Relaxed point defects in ZrLu2O5 (P1)

Each is one defect in a periodic cell, named by the atoms that it adds and removes. Nearby atoms may have rearranged, and its site needn't be the most stable one. Unless it was free, the lattice is the bulk crystal's, which may come from another functional.

One Lu vacancy (Lu27O70Zr14, net moment 1 μB), relaxed in r2SCAN:
111
Lattice="-4.8603 -8.3795 -0.0347 -0.038 -16.6997 8.9751 -19.3721 -16.7615 8.9417" pbc="T T T"
O -0.63 -1.771 0.933
O -1.782 -5.911 1.945
O -7.929 -10.67 2.237
Lu -8.217 -12.888 2.745
Lu -5.749 -10.428 3.083
Lu -2.545 -7.958 3.112
Lu -6.197 -6.554 3.153
O -3.611 -9.965 3.381
O -8.92 -14.858 3.531
O -6.908 -8.555 3.538
O -6.09 -12.504 3.828
O -5.426 -15.638 3.98
O -11.47 -11.504 4.912
O -1.748 -11.34 4.867
O -8.58 -12.661 4.969
O -9.012 -9.44 4.983
O -5.67 -10.197 5.281
O -7.735 -16.452 5.372
O -10.782 -15.223 5.445
Lu -8.423 -18.521 5.642
Zr -8.836 -14.634 5.763
Lu -11.965 -17.118 5.871
Zr -14.526 -19.586 6.01
Lu -2.54 -13.52 6.022
Lu -15.296 -16.141 6.08
Lu -12.23 -13.573 6.094
Lu -6.298 -12.181 6.095
Lu -5.672 -15.993 6.16
O -4.107 -12.136 6.427
O -18.613 -20.505 6.463
O -3.615 -15.358 6.491
O -6.859 -14.237 6.504
O -13.293 -15.459 6.572
O -0.548 -12.965 6.848
O -15.212 -21.213 6.986
O -12.737 -19.256 6.961
O -15.689 -18.159 6.951
O -6.145 -18.754 7.473
O -8.968 -18.074 7.68
O -9.099 -15.082 7.807
O -18.224 -18.101 7.904
O -11.858 -17.088 8.202
O -2.171 -16.983 8.173
O -20.58 -20.817 8.323
O -17.461 -22.055 8.387
O -7.695 -21.949 8.36
O -10.868 -20.801 8.358
O -5.398 -15.783 8.361
O -15.121 -15.93 8.487
O -6.48 -19.442 8.558
Zr -17.914 -23.933 8.734
Zr -8.314 -23.826 8.665
Lu -21.616 -22.752 8.725
Lu -18.589 -20.147 8.723
Lu -8.943 -20.029 8.663
Lu -12.009 -22.854 8.79
Zr -14.568 -25.108 8.946
Zr -4.968 -25.072 8.973
Lu -5.547 -21.741 8.989
Lu -2.55 -19.222 9.039
Lu -16.278 -17.756 9.012
Lu -15.334 -21.651 9.128
Lu -12.156 -19.277 9.069
O -13.288 -21.128 9.498
O -3.606 -21.086 9.493
O -16.507 -19.791 9.584
O -22.557 -24.815 9.947
O -15.849 -23.642 9.929
O -15.143 -26.902 9.953
O -12.984 -24.627 10.001
O -6.034 -23.622 9.966
O -8.71 -23.941 10.723
O -18.46 -24.014 10.771
O -8.611 -20.686 10.772
O -11.412 -22.603 10.887
O -18.598 -20.695 10.88
O -20.46 -26.338 11.25
O -17.666 -27.379 11.257
O -5.663 -21.152 11.251
O -20.11 -29.622 11.406
O -10.779 -26.513 11.525
Lu -17.854 -29.642 11.67
Zr -21.68 -28.332 11.694
Zr -9.644 -22.24 11.834
Zr -11.938 -28.239 11.913
Zr -19.415 -22.299 11.887
Zr -18.666 -25.665 12.013
Zr -8.957 -25.651 11.975
Lu -12.207 -24.735 11.984
Lu -15.434 -27.074 12.122
Lu -15.853 -23.303 12.124
O -13.321 -26.686 12.426
O -18.564 -31.594 12.506
O -16.679 -25.287 12.582
O -15.644 -29.167 12.744
O -22.36 -30.39 12.796
O -15.071 -32.382 12.862
O -12.717 -30.394 12.89
O -18.114 -29.382 13.882
O -23.757 -34.514 14.02
O -17.45 -33.152 14.308
O -20.453 -31.988 14.385
O -15.3 -26.857 14.38
Lu -17.981 -35.224 14.713
Zr -18.497 -31.393 14.686
Lu -21.705 -33.838 14.83
Zr -19.284 -28.076 14.83
Lu -15.934 -28.908 15.04
O -16.511 -30.989 15.47
O -22.449 -35.967 15.863
O -18.766 -31.819 16.814
